Relaxed structures: GaAs0.5Sb0.5/Al0.3125Ga0.6875As0.9375Sb0.0625 on In0.05Ga0.95As(001)

Each layer is strained to the substrate's lattice, and an alloy is one quasirandom cell.

Bulk GaAs0.5Sb0.5, strained in its (001) plane (8 As, 16 Ga and 8 Sb atoms), relaxed in r2SCAN+rVV10:
32
Lattice="8.0228 0 0 0 8.0228 0 0 0 12.1082" pbc="T T T"
Ga 7.918 3.906 0.752
Ga 8.017 0.09 0.861
Ga 4.131 4.014 0.866
Ga 4.008 0.005 0.972
As 1.967 0.04 2.327
As 6.048 0.028 2.323
Sb 1.978 3.989 2.312
As 6.062 3.977 2.326
Ga 6.111 6.018 3.687
Ga 6.026 1.997 3.785
Ga 1.897 6.126 3.784
Ga 2.005 1.913 3.879
As 4.045 1.96 5.242
As 7.996 1.975 5.245
As 7.983 6.056 5.241
Sb 4.035 6.044 5.254
Ga 8.018 4.015 6.596
Ga 7.934 0.006 6.707
Ga 4.008 3.892 6.7
Ga 4.117 0.103 6.813
Sb 1.981 0.035 8.286
As 6.06 0.048 8.265
Sb 1.968 3.968 8.273
Sb 6.048 3.983 8.269
Ga 6.019 6.133 9.718
Ga 6.115 1.907 9.838
Ga 2.014 6.009 9.839
Ga 1.89 2.004 9.959
Sb 4.04 1.974 11.407
As 7.975 1.963 11.41
Sb 7.987 6.043 11.39
Sb 4.055 6.055 11.403

Bulk Al0.3125Ga0.6875As0.9375Sb0.0625, strained in its (001) plane (5 Al, 15 As, 11 Ga and 1 Sb atoms), relaxed in r2SCAN+rVV10:
32
Lattice="8.0228 0 0 0 8.0228 0 0 0 11.3881" pbc="T T T"
Al 0.001 0.014 0.693
Al 4.012 0.001 0.707
Ga 0 3.993 0.688
Al 4.011 4.01 0.703
As 1.993 0.023 2.107
As 6.031 0.017 2.109
As 1.993 3.993 2.107
As 6.03 3.997 2.11
Al 1.903 6.019 3.47
Ga 6.105 6.018 3.491
Ga 2.001 2.008 3.565
Ga 6.022 2.007 3.562
As 0 2.006 4.984
As 4.012 2.006 4.987
As 0.003 6.018 4.987
Sb 4.007 6.015 4.984
Ga 8.022 0.007 6.406
Ga 8.022 4.005 6.406
Ga 4.015 0.086 6.484
Ga 4.015 3.923 6.484
As 1.99 0.016 7.854
As 6.036 0.014 7.857
As 1.99 3.995 7.853
As 6.035 3.996 7.855
Ga 1.992 2.007 9.275
Ga 6.033 2.007 9.27
Ga 2.005 6.016 9.254
Al 6.017 6.015 9.255
As 4.015 2.005 10.676
As 8.022 2.002 10.676
As 4.013 6.017 10.677
As 8.021 6.018 10.677

A superlattice of the two layers (9 Al, 36 As, 39 Ga and 12 Sb atoms), relaxed in r2SCAN:
96
Lattice="8.0228 0 0 0 8.0228 0 0 0 35.2548" pbc="T T T"
Ga 7.959 3.987 0.741
Ga 8.016 0.033 0.81
Ga 4.015 0.084 0.923
Ga 4.11 3.915 0.86
As 1.97 0.048 2.293
As 6.051 0.035 2.288
Sb 1.985 3.986 2.335
As 6.07 3.973 2.291
Ga 6.079 6.019 3.659
Ga 6.057 1.998 3.765
Ga 1.918 6.142 3.771
Ga 1.986 1.902 3.878
As 4.053 1.957 5.216
As 7.977 6.059 5.206
As 7.996 1.971 5.26
Sb 4.035 6.048 5.263
Ga 8.019 4.026 6.591
Ga 4.01 3.883 6.695
Ga 7.94 8.016 6.707
Ga 4.122 0.112 6.811
Sb 1.987 0.034 8.294
As 6.064 0.049 8.266
Sb 1.969 3.967 8.277
Sb 6.048 3.985 8.271
Ga 6.017 6.138 9.723
Ga 6.114 1.906 9.845
Ga 2.02 6.006 9.852
Ga 1.889 2.004 9.973
Sb 4.042 1.971 11.428
As 7.97 1.953 11.426
Sb 7.985 6.044 11.404
Sb 4.061 6.061 11.422
Ga 7.91 3.9 12.873
Ga 8.02 0.085 13.002
Ga 4.145 4.018 12.992
Ga 4.006 0.003 13.117
Sb 1.978 3.99 14.412
As 1.965 0.04 14.486
As 6.05 0.026 14.475
As 6.067 3.978 14.469
Ga 6.017 2 15.941
Ga 6.124 6.016 15.851
Ga 1.881 6.096 15.915
Ga 2.013 1.948 16.013
As 4.033 1.987 17.419
As 8.006 1.986 17.379
Sb 4.02 6.024 17.376
As 7.997 6.03 17.425
Al 8 0.029 18.835
Ga 8.017 3.973 18.804
Al 4.03 0.084 18.941
Al 4.01 3.916 18.911
As 1.967 0.039 20.277
As 6.053 0.037 20.318
As 1.968 3.974 20.276
As 6.049 3.977 20.286
Al 1.898 6.018 21.632
Ga 6.107 6.01 21.669
Ga 1.978 2.007 21.765
Ga 6.042 2.014 21.778
As 0.002 2.008 23.211
As 4.007 2.007 23.178
As 0.007 6.015 23.172
Sb 4.001 6.012 23.159
Ga 0 4.014 24.617
Ga 8.021 8.021 24.614
Ga 4.013 0.08 24.677
Ga 4.012 3.927 24.681
As 1.992 0.013 26.063
As 6.031 0.01 26.066
As 1.993 3.999 26.062
As 6.03 4.001 26.065
Ga 1.993 2.009 27.489
Ga 6.03 2.007 27.488
Ga 2.005 6.014 27.47
Al 6.014 6.015 27.475
As 0.001 2.005 28.898
As 4.01 2.009 28.902
As 0 6.018 28.899
As 4.01 6.015 28.898
Al 0.011 0.015 30.306
Al 4.008 4.015 30.324
Ga 8.021 3.995 30.311
Al 4.001 8.02 30.315
As 1.996 0.018 31.741
As 6.028 0.016 31.698
As 1.994 3.998 31.741
As 6.024 4.005 31.738
Al 1.902 6.018 33.124
Ga 6.1 6.042 33.112
Ga 2.011 2.01 33.202
Ga 6.009 1.988 33.164
As 4.029 1.986 34.633
As 8.004 1.993 34.585
Sb 4.019 6.026 34.639
As 8.008 6.037 34.629
